Relaxed structures: amorphous In71Zn15Mg14 oxide

A learned potential made each cell by melting and quenching, and DFT then relaxed it at 0 K.

A cell of the glass, with its volume free (In30Mg6O57Zn6), relaxed in r2SCAN+rVV10:
99
Lattice="10.8604 0 0 0 10.8604 0 0 0 10.8604" pbc="T T T"
In 1.671 4.094 0.306
O 8.353 5.643 0.548
O 9.488 8.606 0.484
Mg 6.906 3.156 0.732
O 0.648 5.975 0.671
O 6.881 9.634 0.684
O 5.692 1.437 0.758
O 10.484 3.204 0.939
In 2.346 7.36 1.141
In 5.152 5.672 1.162
In 7.761 7.596 1.267
O 3.791 9.002 1.298
In 4.085 2.449 1.635
O 0.732 0.057 1.671
In 9.932 5.206 1.89
In 6.887 0.361 2.103
O 5.642 3.901 2.148
In 9.942 1.594 2.258
O 7.9 2.248 2.266
O 2.474 3.692 2.264
In 10.314 9.224 2.407
Mg 2.507 10.112 2.502
O 3.741 6.492 2.566
O 1.3 8.313 2.631
O 6.469 6.963 2.763
O 8.878 10.664 2.811
O 9.289 7.332 2.914
O 3.327 1.03 2.998
In 4.94 8.22 3.325
O 8.621 4.741 3.427
O 0.52 5.245 3.531
Mg 2.629 5.217 3.595
O 6.269 10.022 3.677
O 0.054 2.305 3.887
In 6.935 3.417 3.905
In 2.083 2.301 4.106
O 3.486 9.5 4.081
In 7.841 6.518 4.406
In 0.304 7.153 4.392
Zn 4.776 0.215 4.545
O 10.511 9.123 4.611
Mg 8.179 10.038 4.642
O 5.544 2.018 4.665
In 10.132 4.026 4.843
O 3.111 3.891 5.04
O 6.583 5.053 5.241
O 2.205 6.645 5.154
O 8.46 2.914 5.32
O 5.022 7.593 5.622
O 7.664 8.379 5.598
In 3.147 8.403 5.775
O 1.632 1.134 5.91
O 9.746 6.271 5.883
Zn 4.483 2.772 6.02
In 0.149 10.545 5.997
O 8.955 0.129 6.115
Mg 2.383 5.141 6.422
O 0.655 4.094 6.487
Zn 5.606 5.936 6.549
O 4.751 10.383 6.453
O 1.955 9.483 6.984
In 6.041 8.871 7.132
In 7.987 2.761 7.229
In 8.912 7.796 7.157
In 1.156 2.351 7.639
O 3.361 2.375 7.582
O 4.12 5.149 7.608
In 3.309 0.159 7.818
O 6.027 2.41 7.84
O 6.939 6.942 7.795
O 10.254 9.277 7.782
O 9.874 1.905 7.888
In 10.564 5.234 7.974
O 1.548 6.457 7.952
Mg 9.161 0.049 8.054
Zn 1.022 8.345 8.236
O 8.692 4.305 8.481
O 4.402 8.35 8.557
O 7.364 10.111 8.628
O 1.574 0.669 8.887
In 3.405 6.632 8.907
O 9.535 6.8 8.928
In 4.514 3.507 8.986
O 0.679 3.774 9.274
In 6.275 0.976 9.467
In 7.463 5.76 9.48
O 4.506 10.849 9.535
In 9.74 2.643 9.873
O 9.773 0.378 10.131
O 7.771 2.201 10.122
O 1.398 8.496 10.214
O 5.928 4.446 10.251
Zn 10.587 7.295 10.44
Zn 8.409 9.917 10.383
In 5.059 9.064 10.502
In 0.821 10.527 10.469
O 3.31 2.929 10.574
O 3.29 5.85 10.781
O 6.087 7.161 10.774

A cell of the glass, with its volume free (In30Mg6O58Zn7), relaxed in r2SCAN+rVV10:
101
Lattice="10.9276 0 0 0 10.9276 0 0 0 10.9276" pbc="T T T"
O 1.887 6.241 0.011
O 9.684 5.379 0.081
O 10.617 8.494 0.095
In 10.148 1.345 0.187
O 8.441 10.713 0.239
Mg 3.588 5.409 0.476
O 7.919 7.583 0.581
In 6.378 0.101 0.785
In 2.314 2.414 0.787
O 6.756 4.567 1.222
O 4.648 6.975 1.241
O 9.127 2.797 1.273
In 1.084 7.648 1.38
In 9.125 9.096 1.383
O 2.368 9.402 1.506
O 0.605 1.318 1.759
In 8.713 5.894 1.839
O 3.85 4.473 2.232
O 5.5 9.754 2.257
O 3.423 1.422 2.381
In 7.512 3.122 2.602
O 10.206 7.307 2.584
In 3.861 8.433 2.642
O 6.698 1.23 2.692
Zn 10.481 2.89 2.827
O 1.209 3.89 2.83
In 5.468 5.636 2.768
In 1.834 0.078 2.927
O 7.27 6.703 3.119
O 2.12 7.236 3.243
O 8.47 9.63 3.229
O 9 4.482 3.459
Mg 4.999 0.399 3.598
In 3.186 3.117 3.665
In 6.695 8.583 3.943
O 6.278 4.132 4.02
In 1.154 5.562 4.119
O 4.929 7.349 4.091
O 0.501 9.819 4.072
O 9.526 1.804 4.288
O 3.319 10.061 4.309
In 9.871 8.417 4.415
In 7.891 0.467 4.574
Zn 7.888 5.681 4.748
O 1.644 1.537 4.756
O 6.187 10.337 4.94
O 4.48 1.926 4.955
O 2.626 4.357 5.309
In 1.972 8.682 5.347
O 8.225 7.558 5.396
O 0.426 7.222 5.453
In 10.857 0.411 5.581
O 10.87 4.541 5.636
In 5.903 3.288 5.828
O 9.174 10.127 5.807
In 9.195 3.278 5.914
Mg 1.203 3.069 5.988
Zn 4.723 7.135 5.972
In 3.129 0.666 6.079
O 7.505 1.961 6.27
O 7.738 4.707 6.438
O 5.098 5.311 6.595
O 1.414 10.284 6.731
O 3.074 7.645 6.758
O 10.64 2.077 6.892
Zn 0.178 6.018 6.93
O 5.993 8.23 6.953
In 8.062 8.782 7.104
In 3.433 4.297 7.308
O 2.38 2.414 7.551
O 4.161 0.221 7.772
O 5.152 2.938 7.802
In 6.586 5.589 8.066
O 1.894 5.365 8.175
In 5.433 9.7 8.219
O 7.31 10.632 8.248
In 7.085 1.925 8.447
O 9.705 8.923 8.423
O 10.195 5.832 8.523
Zn 0.678 1.855 8.592
Zn 0.723 9.622 8.564
In 2.935 7.093 8.798
O 7.408 7.283 8.918
In 3.928 1.813 9.131
Mg 9.035 10.698 9.18
O 8.921 2.011 9.422
O 7.061 4.033 9.353
O 2.232 8.842 9.421
O 0.009 0.266 9.464
O 4.746 6.223 9.486
In 9.347 7.27 9.768
In 0.587 4.96 9.909
O 5.877 1.602 10.314
O 0.716 2.951 10.301
O 5.183 9.491 10.323
Zn 8.668 3.775 10.419
O 2.776 0.829 10.457
O 3.726 3.59 10.514
In 6.007 7.538 10.661
Mg 3.15 9.92 10.692
Mg 5.736 3.579 10.752

A cell of the glass, with its volume free (In30Mg6O57Zn6), relaxed in r2SCAN+rVV10:
99
Lattice="10.7653 0 0 0 10.7653 0 0 0 10.7653" pbc="T T T"
O 7.674 4.391 0.044
O 9.784 2.532 0.116
In 5.951 3.1 0.142
O 5.172 4.936 0.835
O 4.546 1.639 0.887
O 7.328 1.769 1.018
In 10.35 6.37 0.994
In 8.254 8.799 1.024
In 3.125 5.541 1.054
O 2.334 3.694 1.225
O 6.421 9.867 1.51
O 9.465 10.53 1.493
Zn 2.9 8.384 1.557
O 1.544 6.795 1.722
Mg 0.678 0.035 1.775
In 8.617 3.456 1.758
O 6.999 7.064 1.93
O 4.203 7.053 2.239
Mg 5.94 0.965 2.289
Mg 3.319 2.468 2.303
O 9.754 7.927 2.385
O 9.433 5.224 2.508
Zn 5.674 8.411 2.598
O 1.798 9.463 2.742
O 1.609 1.462 2.755
In 5.58 5.397 2.93
O 6.893 3.793 3.058
O 9.43 2.244 3.306
In 8.838 0.143 3.438
In 0.819 7.765 3.51
O 4.369 1.396 3.574
In 8.367 6.758 3.625
O 3.99 4.199 3.784
O 7.076 1.09 4.011
O 4.742 9.442 4.004
In 2.853 0.034 4.057
In 0.5 2.56 4.211
O 7.834 9.026 4.216
O 6.193 6.663 4.542
O 0.928 4.529 4.604
O 10.366 10.285 4.716
In 7.944 3.168 4.784
O 2.51 7.168 4.768
In 4.761 2.674 5.182
O 10.389 7.298 5.179
In 4.495 7.746 5.244
In 2.788 5.104 5.335
O 8.341 5.356 5.282
In 6.336 10.343 5.264
O 1.847 1.543 5.451
O 2.452 9.747 5.845
In 9.119 8.977 5.937
O 9.719 2.952 5.967
In 10.294 5.181 6.045
Zn 0.702 10.751 6.247
O 6.444 3.368 6.253
O 5.09 0.948 6.373
O 3.419 3.516 6.65
O 4.47 6.033 6.551
In 6.771 5.956 6.611
In 1.535 7.906 6.569
O 5.51 8.912 6.694
O 7.929 10.669 6.759
O 1.463 5.854 6.996
Zn 9.175 1.412 7.169
O 7.972 7.761 7.313
In 1.879 2.222 7.444
O 10.718 8.99 7.445
In 4.005 10.209 7.388
O 0.169 1.022 7.805
Mg 6.29 1.814 7.802
O 9.744 5.512 8.084
O 2.812 8.541 8.147
In 4.357 4.64 8.237
Zn 6.882 9.3 8.277
O 2.764 0.633 8.541
O 6.34 5.382 8.572
O 8.097 2.155 8.7
In 9.487 7.785 8.798
O 5.538 0.037 9.02
O 5.035 2.82 9.047
O 1.851 3.546 8.993
In 1.197 5.655 9.034
In 9.046 3.982 9.314
Zn 3.984 7.695 9.411
In 1.553 9.735 9.464
O 3.255 5.903 9.667
O 8.393 9.659 9.733
Mg 4.078 1.267 9.795
O 0.583 7.699 9.844
O 5.848 8.026 9.8
In 8.694 0.837 10.417
O 0.023 4.803 10.502
In 6.669 6.25 10.549
O 8.666 7.064 10.571
O 1.047 0.528 10.726
In 1.065 2.698 10.745
O 3.401 9.252 10.71
Mg 5.355 9.719 10.657

A cell of the glass, with its volume free (In30Mg6O57Zn6), relaxed in r2SCAN+rVV10:
99
Lattice="10.8979 0 0 0 10.8979 0 0 0 10.8979" pbc="T T T"
O 7.769 0.533 0.071
Zn 4.705 5.543 0.145
In 6.127 8.597 0.157
O 8.178 8.375 0.329
In 9.395 10.152 0.296
O 2.974 2.706 0.715
In 1.969 8.845 0.865
O 5.988 4.199 1.027
O 10.845 8.484 1
O 2.667 10.808 1.081
Zn 1.34 1.538 1.284
O 9.098 6.04 1.341
O 5.546 6.912 1.283
O 0.58 3.657 1.356
O 2.976 5.522 1.407
O 5.07 1.218 1.545
In 9.447 3.78 1.68
O 5.89 9.631 2.007
In 7.001 0.613 2.077
In 7.05 5.712 2.238
In 4.611 3.152 2.325
In 9.243 8.056 2.404
O 8.86 10.149 2.446
Mg 4.133 10.453 2.396
O 8.438 2.047 2.587
O 3.052 8.48 2.564
In 1.604 4.629 2.916
O 0.518 1 2.956
In 4.217 6.761 2.999
O 8.419 4.559 3.309
Mg 9.589 0.748 3.493
Zn 6.558 8.881 3.628
O 3.033 3.301 3.714
O 5.487 5.254 3.704
O 7.734 7.277 3.692
O 5.852 2.258 3.805
O 10.642 7.483 3.843
Zn 1.644 7.784 3.787
O 2.573 6.105 4.195
O 3.829 0.018 4.285
O 0.065 4.475 4.308
In 1.86 0.554 4.376
In 7.587 3.056 4.513
In 9.479 5.902 4.748
O 5.124 7.99 4.735
O 6.796 10.596 4.708
O 1.7 9.388 5.025
O 9.233 1.777 5.214
Mg 6.237 6.21 5.41
In 5.206 1.17 5.483
Mg 10.719 3.03 5.53
In 3.314 4.425 5.461
Mg 3.649 9.166 5.502
Zn 0.109 8.551 5.614
O 1.329 1.926 5.751
O 7.862 4.927 5.762
O 9.462 9.533 6.047
In 6.514 9.29 6.292
O 6.566 2.535 6.532
O 10.392 6.899 6.534
O 4.87 5.311 6.644
O 3.8 2.566 6.659
O 7.122 7.424 6.84
O 4.81 10.37 6.836
In 9.164 0.503 6.874
O 2.132 5.062 7.087
O 3.214 8.148 7.157
O 10.16 3.743 7.297
In 8.115 3.788 7.5
In 1.993 1.997 7.668
In 9.014 8.195 7.671
In 0.258 5.449 7.88
O 7.672 10.081 7.887
O 0.084 0.782 7.952
In 5.096 3.556 7.958
In 3.573 6.36 8.015
O 8.421 1.829 8.4
Zn 6.814 6.499 8.614
In 3.963 9.422 8.598
O 8.808 6.438 8.833
O 2.806 0.449 8.887
O 6.735 4.553 8.858
In 6.814 0.564 9.145
O 1.182 3.111 9.214
In 0.928 10.257 9.21
O 5.269 7.477 9.334
O 10.124 9.026 9.3
O 5.52 2.166 9.542
In 10.199 2.247 9.515
O 3.82 4.85 9.47
O 0.708 5.937 9.844
O 2.289 8.725 9.758
O 5.24 10.245 10.022
Mg 6.954 3.357 10.453
In 9.885 6.998 10.522
In 3.951 1.106 10.644
O 8.898 3.421 10.629
In 1.984 4.392 10.67
O 0.065 0.643 10.78

A cell of the glass, with its volume free (In30Mg6O58Zn7), relaxed in r2SCAN+rVV10:
101
Lattice="10.9744 0 0 0 10.9744 0 0 0 10.9744" pbc="T T T"
O 1.935 4.944 0.102
O 7.002 3.038 0.243
In 6.139 5.164 0.28
O 10.325 3.947 0.526
In 3.503 8.229 0.527
O 7.55 0.078 0.759
In 5.489 10.743 0.755
O 1.515 8.51 1.121
In 8.911 9.444 1.34
Zn 1.143 10.523 1.27
In 9.693 5.84 1.435
Mg 3.685 1.966 1.523
Mg 1.063 3.964 1.59
Zn 7.321 1.787 1.709
O 3.632 6.702 2.086
O 4.63 9.292 2.07
O 2.554 0.477 2.186
O 10.393 10.786 2.179
O 5.791 5.255 2.343
O 5.388 1.276 2.352
O 2.743 3.318 2.481
O 9.989 8.006 2.609
O 7.264 8.621 2.579
O 0.422 5.572 2.709
In 1.733 7.147 2.848
In 5.549 7.395 2.77
O 8.554 5.564 3.145
Mg 3.889 4.761 3.155
O 0.134 2.9 3.334
O 7.846 2.315 3.478
Zn 1.828 1.782 3.565
In 3.542 10.197 3.65
In 7.077 4.269 3.714
O 1.982 8.922 3.873
In 0.009 9.696 3.901
In 9.727 1.619 4.267
In 5.361 1.544 4.415
O 2.508 5.588 4.375
In 9.377 6.95 4.417
In 7.301 9.584 4.403
O 5.14 3.632 4.507
In 0.765 4.455 4.573
O 0.638 0.58 4.737
O 5.195 7.224 4.79
O 9.043 10.615 4.77
O 3.314 0.989 4.851
O 5.462 10.336 4.945
O 10.738 8.223 5.41
O 7.978 8.029 5.615
O 7.239 4.966 5.692
Zn 3.581 6.455 5.691
O 10.408 5.559 5.828
O 1.484 3.077 6.045
O 6.409 1.59 6.219
O 9.438 2.6 6.253
In 1.85 0.732 6.471
In 6.359 6.929 6.526
O 2.359 7.671 6.508
In 5.721 3.757 6.65
In 9.661 9.345 6.807
Mg 0.628 6.904 6.894
In 8.797 4.739 7.049
O 4.649 5.544 7.13
In 5.649 10.731 7.181
Zn 0.009 2.902 7.427
O 0.241 10.655 7.431
In 8.108 1.509 7.49
O 8.067 10.36 7.606
O 3.468 10.719 7.63
In 2.697 3.655 7.651
O 5.468 8.593 7.671
O 4.372 2.56 7.753
In 3.353 8.645 7.903
O 7.76 6.345 7.963
O 7.303 3.396 8.249
O 1.75 5.347 8.247
O 10.45 7.884 8.238
O 1.465 1.939 8.425
O 10.098 4.23 8.62
O 6.386 0.617 8.986
In 0.046 0.514 9.335
O 9.191 1.485 9.377
In 8.794 7.181 9.497
Mg 3.287 0.253 9.567
In 5.617 2.466 9.568
O 2.52 7.737 9.577
Zn 5.901 8.336 9.598
Mg 8.061 10.615 9.737
In 3.306 5.712 9.762
Zn 0.423 5.039 9.908
O 4.708 4.234 10.108
In 0.583 8.48 10.112
In 8.788 3.478 10.174
O 4.476 9.647 10.22
O 7.614 8.689 10.326
O 1.612 10.551 10.288
O 9.936 9.865 10.396
O 5.012 6.893 10.583
O 10.497 6.753 10.683
O 4.286 1.352 10.792
O 8.108 5.595 10.859

A cell of the glass, with its volume free (In30Mg6O57Zn6), relaxed in r2SCAN+rVV10:
99
Lattice="10.8311 0 0 0 10.8311 0 0 0 10.8311" pbc="T T T"
O 3.865 0.916 0.138
In 3.04 2.858 0.146
In 10.729 5.308 0.259
In 4.623 6.114 0.334
Mg 10.504 8.48 0.329
O 1.341 9.682 0.392
O 7.145 1.951 0.492
O 9.432 3.674 0.497
O 2.764 6.919 0.921
In 5.64 0.437 1.037
O 9.752 0.978 0.957
O 9.249 6.79 0.982
O 1.431 1.903 1.06
Zn 2.939 8.843 1.077
O 7.21 9.923 1.113
O 6.187 7.066 1.242
O 3.959 4.311 1.314
Mg 0.489 0.077 1.648
In 8.65 2.513 2.101
O 0.864 4.93 2.078
O 10.211 9.226 2.206
O 4.256 9.653 2.157
O 5.147 1.695 2.639
Zn 1.155 3.026 2.634
O 7.444 4.238 2.643
In 5.399 4.083 2.761
In 8.556 5.976 2.752
In 2.393 6.06 2.834
In 8.231 9.641 2.936
In 5.504 8.06 2.987
In 3.384 0.501 3.116
O 1.333 0.101 3.393
O 4.48 6.159 3.427
O 8.103 1.006 3.533
O 10.211 2.97 3.454
O 7.543 7.596 3.571
O 2.662 2.469 3.792
O 6.21 9.886 3.944
In 0.5 9.134 4.138
O 1.947 7.668 4.185
In 6.178 1.244 4.418
O 9.661 6.018 4.522
O 5.476 3.318 4.715
O 2.025 4.945 4.795
O 9.345 9.529 4.766
In 10.777 4.291 4.961
In 9.344 0.862 5.235
Mg 3.567 3.723 5.177
O 3.639 10.796 5.163
In 1.848 1.227 5.418
In 8.42 7.524 5.514
In 2.872 6.595 5.839
Zn 5.386 9.802 5.796
O 0.046 2.111 5.893
O 1.015 10.186 6.035
O 8.214 2.583 6.119
In 6.719 4.063 6.217
O 5.953 0.839 6.407
O 4.083 8.165 6.492
O 6.798 8.601 6.458
O 2.906 2.619 6.633
O 4.507 5.179 6.574
O 7.33 5.956 6.557
Mg 2.859 9.696 6.772
O 10.741 4.425 7.114
O 8.963 0.071 7.18
O 9.647 7.986 7.213
Zn 9.768 2.783 7.4
In 5.623 6.966 7.376
Mg 7.411 1.357 7.646
Mg 4.489 1.757 7.636
O 1.786 6.146 7.629
In 1.98 3.996 7.944
In 10.788 10.065 7.907
O 6.287 3.077 8.089
In 10.405 6.286 8.096
In 7.989 9.182 8.077
O 3.911 10.788 8.095
O 1.725 9.053 8.311
Zn 4.999 4.474 8.693
O 0.87 0.944 8.925
O 8.949 2.11 9.012
O 3.643 3.148 9.038
O 6.818 10.793 9.036
O 4.207 6.244 9.113
O 6.595 7.921 9.075
Zn 5.245 9.678 9.158
O 8.917 5.454 9.341
In 2.438 7.387 9.322
O 9.465 9.46 9.673
In 2.513 10.632 9.69
In 7.734 3.571 9.933
O 1.137 3.939 9.897
O 0.453 6.994 9.962
O 3.843 8.855 10.122
In 10.765 2.201 10.33
O 6.283 4.986 10.267
In 8.313 0.224 10.517
In 7.584 6.727 10.468
